Relaxed crystal structures

V2Fe4BeZn (R-3m), relaxed in PBEsol:
{"group": "R-3m", "cell": {"a": 3.918, "c": 19.206}, "sites": [["Zn", "3a", 0, 0, 0], ["Be", "3b", 0, 0, 0.5], ["V", "6c", 0, 0, 0.2489], ["Fe", "6c", 0, 0, 0.1281], ["Fe", "6c", 0, 0, 0.3793]]}
